Relaxed structures: Cmcm NbB(010) on Pbam Ca2SnO4(101)

6 cells of NbB(010) on 1 of Ca2SnO4(101), with [100] along [10-1]; the film is strained by +2.0% and +0.4% in the plane and −0.4% along its normal. The learned potential PET-MAD placed the film on the substrate, for up to three pairs of terminations. DFT then relaxed up to 6 Å on each side of the interface, with the rest of the substrate held and the rest of the film rigid, and the same atoms of each slab alone.

The interface (36 B, 26 Ca, 36 Nb, 52 O and 13 Sn atoms), relaxed in r2SCAN+rVV10:
163
Lattice="6.612 0 0 0 9.6804 0 0 0 44.8" pbc="T T F"
O 5.605 3.101 7.049
O 1.818 4.417 7.048
Ca 2.651 6.386 7.271
Ca 3.397 2.906 7.501
Sn 6.514 4.737 7.602
O 0.427 6.706 7.71
O 4.245 0.355 8.212
O 4.538 5.499 8.201
O 1.658 1.763 8.491
Ca 5.302 7.932 8.611
Ca 6 1.692 8.85
Sn 2.438 0.045 9.063
O 2.933 7.764 9.116
O 0.106 4.415 9.64
O 0.433 9.137 9.639
O 4.084 3.009 9.806
Ca 1.092 6.633 10.073
Sn 4.742 4.872 10.24
Ca 1.826 3.113 10.434
O 5.438 6.75 10.645
O 2.827 5.352 11.037
O 2.655 0.42 11.065
O 0.004 1.847 11.243
Ca 3.619 7.895 11.496
Sn 0.641 9.668 11.694
Ca 4.364 1.798 11.834
O 1.336 7.797 12.076
O 5.097 4.365 12.311
O 5.326 9.205 12.441
O 2.471 2.97 12.697
Ca 6.111 6.599 12.887
Sn 3.155 4.84 13.086
Ca 0.199 3.082 13.285
O 3.838 6.711 13.475
O 0.983 0.475 13.731
O 1.212 5.316 13.861
O 4.97 1.871 14.118
Ca 1.997 7.922 14.307
Sn 5.653 0 14.506
Ca 2.697 1.759 14.705
O 6.336 7.81 14.895
O 3.482 4.365 15.151
O 3.711 9.205 15.282
O 0.856 2.97 15.538
Ca 4.495 6.599 15.728
Sn 1.54 4.84 15.927
Ca 5.196 3.082 16.126
O 2.223 6.711 16.315
O 5.98 0.475 16.572
O 6.209 5.316 16.702
O 3.355 1.871 16.959
Ca 0.382 7.922 17.148
Sn 4.038 0 17.347
Ca 1.082 1.759 17.546
O 4.721 7.81 17.736
O 1.867 4.365 17.992
O 2.096 9.205 18.123
O 5.853 2.97 18.379
Ca 2.88 6.599 18.569
Sn 6.536 4.84 18.768
Ca 3.58 3.082 18.967
O 0.608 6.711 19.156
O 4.365 0.475 19.413
O 4.593 5.345 19.527
O 1.719 1.862 19.802
Ca 5.353 7.949 20.078
Sn 2.442 0.002 20.178
Ca 6.05 1.804 20.387
O 3.09 7.82 20.676
O 0.263 4.378 20.797
O 0.553 9.171 20.986
O 4.193 2.965 21.132
Ca 1.25 6.498 21.34
Sn 4.88 4.862 21.555
Ca 2.011 3.115 21.783
O 5.641 6.689 22.068
O 2.711 0.546 22.242
O 2.955 5.347 22.383
O 0.155 2.084 22.624
Sn 0.764 0.242 22.935
Ca 3.659 8.079 23.084
Ca 4.421 1.744 23.312
O 5.487 9.361 23.304
O 5.057 4.072 23.392
Ca 6.409 7.259 24.19
O 2.523 2.919 24.353
Ca 0.276 3.63 24.389
O 1.55 8.764 24.423
Sn 3.401 4.764 24.475
O 1.206 5.626 24.663
O 4.518 7.572 25.166
Nb 1.495 8.993 26.547
Nb 1.478 5.82 26.644
Nb 4.727 8.92 26.65
Nb 4.611 5.922 26.655
Nb 1.547 2.53 26.754
Nb 4.705 2.566 26.77
B 3.122 0.889 27.439
B 6.425 0.924 27.431
B 6.41 4.18 27.395
B 6.45 7.41 27.44
B 3.086 4.205 27.512
B 3.027 7.416 27.548
B 6.423 2.563 28.413
B 6.398 5.791 28.39
B 3.091 9.017 28.447
B 6.429 9.03 28.39
B 3.093 2.568 28.505
B 3.087 5.798 28.497
Nb 1.449 0.945 29.18
Nb 4.767 0.954 29.184
Nb 1.427 4.184 29.193
Nb 4.768 4.182 29.187
Nb 1.426 7.42 29.204
Nb 4.758 7.424 29.198
Nb 3.105 2.568 31.036
Nb 6.406 2.57 31.034
Nb 3.101 5.799 31.047
Nb 6.405 5.799 31.042
Nb 3.102 9.024 31.045
Nb 6.406 9.025 31.04
B 1.448 0.957 31.769
B 4.754 0.957 31.769
B 1.448 4.184 31.769
B 4.754 4.184 31.769
B 1.448 7.411 31.769
B 4.754 7.411 31.769
B 1.448 2.572 32.809
B 4.753 2.572 32.809
B 1.448 5.799 32.809
B 4.753 5.799 32.809
B 1.448 9.025 32.809
B 4.753 9.025 32.809
Nb 3.101 0.959 33.541
Nb 6.407 0.959 33.541
Nb 3.101 4.186 33.541
Nb 6.407 4.186 33.541
Nb 3.101 7.413 33.541
Nb 6.407 7.413 33.541
Nb 1.448 2.57 35.361
Nb 4.754 2.57 35.361
Nb 1.448 5.797 35.361
Nb 4.754 5.797 35.361
Nb 1.448 9.024 35.361
Nb 4.754 9.024 35.361
B 3.1 0.958 36.096
B 6.406 0.958 36.096
B 3.1 4.184 36.096
B 6.406 4.184 36.096
B 3.1 7.411 36.096
B 6.406 7.411 36.096
B 3.1 2.568 37.096
B 6.406 2.568 37.096
B 3.1 5.794 37.096
B 6.406 5.794 37.096
B 3.1 9.021 37.096
B 6.406 9.021 37.096
Nb 1.447 0.954 37.807
Nb 4.753 0.954 37.807
Nb 1.447 4.181 37.807
Nb 4.753 4.181 37.807
Nb 1.447 7.408 37.807
Nb 4.753 7.408 37.807

The strained slab of Cmcm NbB(010) alone (36 B and 36 Nb atoms), relaxed in r2SCAN+rVV10:
72
Lattice="6.612 0 0 0 9.6804 0 0 0 25.6" pbc="T T F"
Nb 1.433 2.588 7.229
Nb 4.744 2.587 7.229
Nb 1.438 5.812 7.23
Nb 4.739 5.811 7.23
Nb 1.437 9.041 7.231
Nb 4.741 9.042 7.231
B 3.089 0.974 7.964
B 6.395 0.974 7.964
B 3.089 4.2 7.965
B 6.395 4.2 7.965
B 3.089 7.427 7.964
B 6.395 7.427 7.963
B 3.089 2.588 8.938
B 6.395 2.588 8.941
B 3.089 5.814 8.941
B 6.395 5.814 8.938
B 3.089 9.041 8.941
B 6.395 9.041 8.94
Nb 1.436 0.974 9.692
Nb 4.742 0.974 9.693
Nb 1.436 4.201 9.693
Nb 4.742 4.201 9.693
Nb 1.436 7.428 9.692
Nb 4.742 7.428 9.692
Nb 3.089 2.588 11.557
Nb 6.395 2.588 11.558
Nb 3.089 5.814 11.557
Nb 6.395 5.814 11.557
Nb 3.089 9.041 11.557
Nb 6.395 9.041 11.557
B 1.436 0.974 12.282
B 4.742 0.974 12.282
B 1.436 4.201 12.282
B 4.742 4.201 12.282
B 1.436 7.427 12.282
B 4.742 7.427 12.282
B 1.435 2.588 13.321
B 4.742 2.588 13.321
B 1.435 5.815 13.321
B 4.742 5.815 13.321
B 1.435 9.042 13.321
B 4.742 9.042 13.321
Nb 3.089 0.975 14.054
Nb 6.395 0.975 14.054
Nb 3.089 4.202 14.054
Nb 6.395 4.202 14.054
Nb 3.089 7.429 14.054
Nb 6.395 7.429 14.054
Nb 1.436 2.587 15.874
Nb 4.742 2.587 15.874
Nb 1.436 5.813 15.874
Nb 4.742 5.813 15.874
Nb 1.436 9.04 15.874
Nb 4.742 9.04 15.874
B 3.088 0.974 16.609
B 6.394 0.974 16.609
B 3.088 4.201 16.609
B 6.394 4.201 16.609
B 3.088 7.428 16.609
B 6.394 7.428 16.609
B 3.088 2.584 17.608
B 6.394 2.584 17.608
B 3.088 5.811 17.608
B 6.394 5.811 17.608
B 3.088 9.038 17.608
B 6.394 9.038 17.608
Nb 1.435 0.971 18.32
Nb 4.741 0.971 18.32
Nb 1.435 4.197 18.32
Nb 4.741 4.197 18.32
Nb 1.435 7.424 18.32
Nb 4.741 7.424 18.32
